Relaxed structures from a DFT study of Pd on W's site at the top of the slip by 1/2[11-1] on (112) in W (Im-3m)

They can include metastable forms and reference structures, such as a clean host or a free molecule. Learned potentials proposed many of the starting structures, and made any amorphous part.

A guest at one site (PdW101), relaxed in r2SCAN with the slip held:
102
Lattice="0 -8.9631 0 8.2331 4.4815 0 0.6495 -2.2408 22.1807" pbc="T T T"
W 3.659 -6.721 0.549
W 0.916 -2.241 0.55
W 3.659 -2.243 0.549
W 6.402 -2.24 0.55
W 0.916 -6.722 0.551
W 6.403 2.24 0.551
W 1.829 -4.481 1.843
W 4.575 -4.481 1.846
W 7.318 -4.482 1.846
W 1.83 -0.001 1.844
W 4.572 0 1.845
W 7.32 0 1.844
W 2.744 -6.722 3.142
W 2.744 -2.241 3.141
W 5.49 -2.239 3.139
W 8.233 -2.242 3.138
W 5.49 2.239 3.138
W 8.232 2.241 3.138
W 0.913 -8.963 4.438
W 0.914 -4.481 4.436
W 3.659 -4.482 4.431
W 6.405 -4.481 4.444
W 3.662 0 4.425
W 6.402 0 4.431
W 1.831 -6.725 5.734
W 4.573 -6.725 5.734
W 1.83 -2.239 5.734
W 4.572 -2.238 5.733
W 7.319 -2.245 5.728
W 7.319 2.246 5.728
W 2.746 -4.481 7.011
W 5.469 -4.48 7.01
W 8.248 -4.482 7.033
W 2.747 0 7.009
W 5.491 0 7.011
W 8.232 0 6.999
W 3.647 -6.751 8.329
W 0.913 -6.695 8.318
W 0.915 -2.266 8.317
W 3.646 -2.212 8.329
W 6.417 -2.243 8.302
W 6.416 2.241 8.3
Pd 1.849 -8.959 9.55
W 1.844 -4.482 9.586
W 4.56 -4.481 9.597
W 7.227 -4.485 9.594
W 4.662 0 9.591
W 7.303 0 9.602
W 1.548 -6.737 11.071
W 4.305 -6.69 11.111
W 4.307 -2.274 11.11
W 7.07 -2.25 11.095
W 1.549 -2.224 11.069
W 7.073 2.249 11.095
W 2.483 -8.963 12.342
W 2.475 -4.481 12.387
W 5.226 -4.482 12.388
W 7.968 -4.481 12.397
W 5.211 -0.001 12.359
W 7.978 0.001 12.379
W 0.652 -6.724 13.671
W 3.391 -6.725 13.677
W 6.138 -6.727 13.684
W 0.653 -2.239 13.671
W 3.392 -2.238 13.676
W 6.138 -2.236 13.684
W 4.303 0 14.949
W 1.567 -8.963 14.955
W 1.565 -4.481 14.959
W 4.311 -4.482 14.967
W 7.055 -4.481 14.964
W 7.052 0 14.955
W 2.479 -6.722 16.254
W 5.223 -6.721 16.255
W 2.478 -2.241 16.253
W 5.223 -2.242 16.254
W 7.969 -2.241 16.258
W 7.968 2.24 16.259
W 0.65 -8.963 17.548
W 3.395 -8.963 17.547
W 0.649 -4.481 17.549
W 6.138 0 17.548
W 3.393 -4.481 17.55
W 6.138 -4.482 17.554
W 1.565 -6.723 18.845
W 4.308 -6.723 18.845
W 7.054 -6.722 18.845
W 1.564 -2.241 18.846
W 4.308 -2.24 18.845
W 7.053 -2.241 18.844
W 2.478 -8.962 20.139
W 2.478 -4.481 20.14
W 5.223 -4.482 20.14
W 7.969 -4.482 20.14
W 5.223 0 20.139
W 7.969 0 20.139
W 0.649 -6.722 21.434
W 3.395 -6.722 21.435
W 6.139 -6.723 21.435
W 0.649 -2.241 21.436
W 3.393 -2.24 21.436
W 6.139 -2.24 21.436

A guest at one site (PdW101), relaxed in r2SCAN with the slip held:
102
Lattice="0 -8.9631 0 8.2331 4.4815 0 0.6495 -2.2408 22.1807" pbc="T T T"
W 0.917 -6.722 0.549
W 3.658 -6.722 0.549
W 0.914 -2.241 0.548
W 3.659 -2.24 0.55
W 6.403 -2.241 0.549
W 6.405 2.241 0.549
W 1.829 -4.482 1.844
W 4.575 -4.483 1.841
W 7.319 -4.481 1.842
W 1.829 0 1.845
W 4.574 0.002 1.842
W 7.318 0 1.842
W 2.744 -6.722 3.138
W 2.745 -2.241 3.137
W 5.493 -2.24 3.143
W 8.23 -2.241 3.137
W 5.487 2.241 3.136
W 8.234 2.241 3.139
W 0.915 -8.963 4.433
W 0.915 -4.481 4.433
W 3.66 -4.479 4.429
W 6.402 -4.48 4.431
W 3.66 -0.002 4.43
W 6.402 -0.002 4.432
W 1.83 -6.722 5.708
W 4.572 -6.722 5.727
W 1.829 -2.241 5.729
W 4.562 -2.241 5.725
W 7.341 -2.241 5.744
W 7.31 2.241 5.717
W 2.738 -4.506 7.012
W 5.496 -4.476 6.997
W 8.232 -4.498 7.01
W 2.738 0.026 7.013
W 5.496 -0.005 6.998
W 8.232 0.015 7.011
W 3.693 -6.72 8.301
W 0.926 -2.241 8.303
W 3.659 -2.241 8.302
W 6.371 -2.24 8.293
W 6.408 2.241 8.315
Pd 0.897 -6.724 8.365
W 1.87 -8.991 9.608
W 1.871 -4.457 9.608
W 4.545 -4.463 9.595
W 7.31 -4.451 9.56
W 4.544 -0.014 9.594
W 7.305 -0.03 9.562
W 1.595 -6.724 11.071
W 4.298 -6.721 11.092
W 1.54 -2.241 11.111
W 4.311 -2.238 11.102
W 7.032 -2.24 11.112
W 7.077 2.239 11.073
W 2.478 -8.957 12.376
W 2.477 -4.489 12.372
W 5.226 -4.487 12.389
W 7.966 -4.48 12.38
W 5.226 0.006 12.389
W 7.967 -0.001 12.381
W 0.653 -6.722 13.669
W 3.394 -6.722 13.68
W 6.139 -6.722 13.675
W 0.648 -2.241 13.686
W 3.392 -2.241 13.684
W 6.137 -2.24 13.685
W 1.563 -8.96 14.961
W 1.563 -4.485 14.963
W 4.309 -4.48 14.962
W 7.055 -4.481 14.963
W 4.309 -0.001 14.962
W 7.054 -0.001 14.964
W 2.479 -6.722 16.254
W 5.224 -6.722 16.256
W 2.479 -2.241 16.257
W 5.224 -2.242 16.257
W 7.968 -2.241 16.255
W 7.966 2.241 16.256
W 0.65 -8.963 17.551
W 3.394 -8.963 17.552
W 0.65 -4.482 17.55
W 3.394 -4.482 17.553
W 6.138 -4.482 17.551
W 6.138 0 17.552
W 1.564 -6.722 18.846
W 4.307 -6.723 18.846
W 7.053 -6.723 18.845
W 1.564 -2.241 18.845
W 4.309 -2.241 18.847
W 7.053 -2.24 18.846
W 2.478 -8.963 20.142
W 2.479 -4.482 20.141
W 5.224 -4.482 20.141
W 7.968 -4.481 20.141
W 5.224 0 20.142
W 7.968 0.001 20.141
W 0.649 -6.722 21.436
W 3.394 -6.722 21.434
W 6.138 -6.723 21.435
W 0.65 -2.241 21.435
W 3.394 -2.242 21.433
W 6.137 -2.24 21.436

A guest at one site (PdW101), relaxed in r2SCAN with the slip held:
102
Lattice="0 -8.9631 0 8.2331 4.4815 0 0.6495 -2.2408 22.1807" pbc="T T T"
W 0.915 -6.722 0.548
W 3.659 -6.721 0.549
W 0.914 -2.24 0.548
W 3.658 -2.242 0.549
W 6.405 -2.24 0.548
W 6.404 2.24 0.547
W 1.828 -4.482 1.843
W 4.574 -4.482 1.841
W 1.827 0 1.841
W 4.576 0 1.835
W 7.315 0 1.841
W 7.323 -4.481 1.851
W 2.745 -6.724 3.136
W 2.745 -2.239 3.136
W 5.49 -2.242 3.133
W 8.231 -2.243 3.136
W 5.49 2.243 3.134
W 8.231 2.243 3.136
W 0.905 -4.481 4.42
W 3.66 -4.482 4.426
W 6.388 -4.482 4.437
W 3.666 0 4.405
W 6.403 0 4.431
W 0.932 -8.964 4.456
W 1.83 -6.697 5.715
W 4.565 -6.747 5.734
W 1.831 -2.264 5.716
W 4.566 -2.217 5.733
W 7.326 -2.248 5.721
W 7.326 2.247 5.722
W 2.75 -4.482 6.999
W 5.479 -4.482 7.007
W 8.202 -4.481 6.999
Pd 2.732 0.003 7.027
W 5.523 -0.002 7.001
W 8.245 0 7.011
W 0.924 -6.745 8.281
W 3.664 -6.705 8.317
W 3.662 -2.258 8.314
W 0.924 -2.219 8.283
W 6.39 -2.24 8.306
W 6.39 2.24 8.305
W 1.81 -8.961 9.614
W 1.853 -4.481 9.588
W 4.566 -4.482 9.608
W 7.333 -4.481 9.589
W 4.542 -0.002 9.56
W 7.34 0 9.586
W 1.557 -6.736 11.091
W 4.317 -6.731 11.093
W 1.557 -2.226 11.092
W 4.322 -2.234 11.092
W 7.049 -2.241 11.1
W 7.049 2.241 11.098
W 2.479 -8.964 12.391
W 2.483 -4.481 12.372
W 5.224 -4.482 12.396
W 7.969 -4.482 12.389
W 5.219 0.001 12.379
W 7.966 0.001 12.38
W 0.649 -6.721 13.684
W 3.393 -6.722 13.682
W 6.138 -6.722 13.685
W 0.649 -2.242 13.684
W 3.394 -2.241 13.682
W 6.139 -2.241 13.685
W 1.563 -8.963 14.966
W 1.565 -4.481 14.961
W 4.309 -4.481 14.965
W 7.054 -4.482 14.967
W 4.309 -0.001 14.965
W 7.052 0 14.962
W 2.479 -6.722 16.258
W 5.223 -6.722 16.259
W 2.479 -2.241 16.259
W 5.224 -2.24 16.258
W 7.968 -2.24 16.26
W 7.968 2.24 16.259
W 0.65 -8.963 17.553
W 3.394 -8.963 17.553
W 0.65 -4.482 17.551
W 3.394 -4.481 17.552
W 6.138 -4.482 17.554
W 6.138 0 17.553
W 1.565 -6.722 18.847
W 4.308 -6.723 18.848
W 7.054 -6.723 18.847
W 1.564 -2.24 18.847
W 4.308 -2.241 18.849
W 7.053 -2.241 18.847
W 2.479 -8.963 20.142
W 2.479 -4.482 20.141
W 5.224 -4.483 20.14
W 7.967 -4.481 20.142
W 5.224 0.001 20.14
W 7.967 0 20.143
W 0.651 -6.722 21.436
W 3.394 -6.722 21.435
W 6.138 -6.722 21.437
W 0.649 -2.242 21.436
W 3.395 -2.24 21.435
W 6.137 -2.241 21.436

A guest at one site (PdW101), relaxed in r2SCAN with the slip held:
102
Lattice="0 -8.9631 0 8.2331 4.4815 0 0.6495 -2.2408 22.1807" pbc="T T T"
Pd 0.916 -6.724 0.542
W 3.691 -6.723 0.547
W 0.914 -2.24 0.548
W 3.655 -2.241 0.544
W 6.371 -2.24 0.549
W 6.407 2.241 0.553
W 4.562 -4.484 1.843
W 7.33 -4.457 1.827
W 4.562 0.003 1.843
W 7.329 -0.024 1.826
W 1.83 -4.456 1.854
W 1.83 -0.026 1.855
W 2.726 -6.723 3.105
W 2.752 -2.241 3.142
W 5.491 -2.241 3.133
W 5.504 2.241 3.127
W 8.232 2.241 3.137
W 8.227 -2.24 3.164
W 0.915 -8.963 4.428
W 0.913 -4.482 4.427
W 3.661 -4.484 4.428
W 6.402 -4.484 4.429
W 3.661 0.003 4.428
W 6.402 0.003 4.429
W 1.833 -6.722 5.723
W 4.568 -6.722 5.712
W 1.83 -2.241 5.721
W 4.578 -2.241 5.721
W 7.317 -2.241 5.728
W 7.318 2.241 5.722
W 2.745 -4.482 7
W 5.487 -4.48 7.003
W 8.234 -4.482 7.002
W 2.745 0 7.001
W 5.487 -0.001 7.002
W 8.234 0 7.002
W 0.918 -6.723 8.301
W 3.661 -6.721 8.299
W 0.914 -2.241 8.302
W 3.654 -2.241 8.3
W 6.404 -2.241 8.301
W 6.403 2.241 8.299
W 1.829 -8.962 9.589
W 1.829 -4.482 9.589
W 4.573 -4.479 9.588
W 7.32 -4.483 9.592
W 4.577 -0.003 9.588
W 7.317 0.002 9.588
W 1.56 -6.723 11.099
W 4.309 -6.721 11.095
W 1.565 -2.242 11.098
W 4.309 -2.242 11.096
W 7.052 -2.239 11.096
W 7.056 2.239 11.097
W 2.48 -8.963 12.388
W 2.478 -4.482 12.387
W 5.226 -4.483 12.385
W 7.967 -4.482 12.387
W 5.222 0 12.388
W 7.967 0.001 12.388
W 0.649 -6.722 13.687
W 3.395 -6.72 13.684
W 6.137 -6.723 13.687
W 0.65 -2.24 13.687
W 3.395 -2.243 13.684
W 6.136 -2.24 13.687
W 1.565 -8.963 14.966
W 1.564 -4.482 14.965
W 4.308 -4.482 14.969
W 7.052 -4.482 14.968
W 4.308 0 14.966
W 7.055 0 14.966
W 2.478 -6.722 16.261
W 5.224 -6.724 16.259
W 2.478 -2.241 16.261
W 5.225 -2.24 16.26
W 7.967 -2.241 16.261
W 7.968 2.241 16.261
W 3.396 -8.963 17.547
W 0.646 -8.963 17.554
W 0.649 -4.481 17.555
W 3.394 -4.482 17.554
W 6.144 -4.482 17.564
W 6.135 0 17.554
W 1.565 -6.723 18.849
W 4.311 -6.72 18.847
W 7.05 -6.719 18.848
W 1.565 -2.241 18.849
W 4.311 -2.243 18.847
W 7.05 -2.244 18.849
W 2.484 -8.963 20.111
W 2.48 -4.482 20.14
W 5.221 0 20.144
W 7.961 0 20.133
W 5.207 -4.481 20.151
W 7.987 -4.481 20.171
W 0.649 -6.697 21.424
W 3.383 -6.747 21.449
W 6.151 -6.721 21.434
W 0.649 -2.266 21.422
W 3.382 -2.216 21.45
W 6.15 -2.243 21.432

A guest at one site (PdW101), relaxed in r2SCAN with the slip held:
102
Lattice="0 -8.9631 0 8.2331 4.4815 0 0.6495 -2.2408 22.1807" pbc="T T T"
W 3.647 -6.72 0.549
W 3.647 -2.242 0.549
W 6.415 -2.216 0.534
W 6.416 2.216 0.533
W 0.916 -6.748 0.56
W 0.914 -2.215 0.561
W 1.811 -4.482 1.811
W 4.591 -4.482 1.832
W 7.317 -4.482 1.842
W 1.837 0 1.849
W 4.576 0 1.839
W 7.311 0 1.87
W 2.747 -6.719 3.134
W 2.747 -2.244 3.134
W 5.487 -2.244 3.135
W 8.233 -2.24 3.134
W 5.486 2.244 3.135
W 8.233 2.24 3.134
W 0.915 -8.964 4.427
W 0.917 -4.482 4.428
W 3.653 -4.481 4.418
W 6.404 -4.481 4.427
W 3.663 0 4.427
W 6.403 0 4.434
W 1.83 -6.722 5.722
W 4.573 -6.723 5.723
W 1.829 -2.241 5.722
W 4.573 -2.24 5.723
W 7.319 -2.241 5.722
W 7.319 2.241 5.722
W 2.745 -4.482 7
W 5.49 -4.482 7
W 8.233 -4.481 7.002
W 2.742 0 7.002
W 5.49 0 7.002
W 8.233 0 7.002
W 0.916 -6.723 8.3
W 3.66 -6.723 8.299
W 0.915 -2.24 8.3
W 3.658 -2.24 8.299
W 6.403 -2.242 8.303
W 6.403 2.242 8.304
W 1.831 -8.963 9.589
W 1.831 -4.482 9.59
W 4.57 -4.48 9.59
W 7.319 -4.481 9.591
W 4.573 -0.001 9.588
W 7.32 -0.001 9.587
W 1.563 -6.722 11.101
W 4.31 -6.721 11.1
W 1.564 -2.241 11.098
W 4.312 -2.242 11.098
W 7.051 -2.24 11.098
W 7.052 2.24 11.099
W 2.479 -8.965 12.384
W 2.479 -4.48 12.385
W 5.225 -4.482 12.389
W 7.968 -4.482 12.388
W 5.223 0.001 12.389
W 7.967 0.001 12.388
W 0.65 -6.722 13.686
W 3.393 -6.722 13.687
W 6.141 -6.722 13.687
W 0.65 -2.241 13.686
W 3.393 -2.241 13.688
W 6.137 -2.24 13.689
W 1.564 -8.964 14.967
W 1.564 -4.481 14.966
W 4.31 -4.483 14.966
W 7.053 -4.481 14.967
W 4.309 0.001 14.965
W 7.053 0 14.967
W 2.48 -6.722 16.254
W 5.22 -6.722 16.261
W 2.479 -2.241 16.261
W 5.23 -2.241 16.27
W 7.965 -2.241 16.26
W 7.967 2.241 16.261
W 0.65 -8.963 17.554
W 3.397 -8.966 17.554
W 0.65 -4.482 17.555
W 3.396 -4.478 17.553
W 6.136 -4.478 17.554
W 6.135 -0.003 17.554
W 1.571 -6.722 18.818
W 4.306 -6.723 18.85
W 7.046 -6.722 18.84
W 1.565 -2.241 18.846
W 4.291 -2.241 18.856
W 7.071 -2.24 18.878
W 5.236 -4.48 20.139
W 7.968 -4.507 20.128
W 5.236 -0.002 20.139
W 7.967 0.026 20.128
W 2.467 -8.938 20.155
W 2.467 -4.506 20.154
Pd 0.649 -6.722 21.434
W 3.426 -6.723 21.434
W 6.141 -6.722 21.439
W 0.649 -2.241 21.434
W 3.391 -2.241 21.43
W 6.106 -2.241 21.435
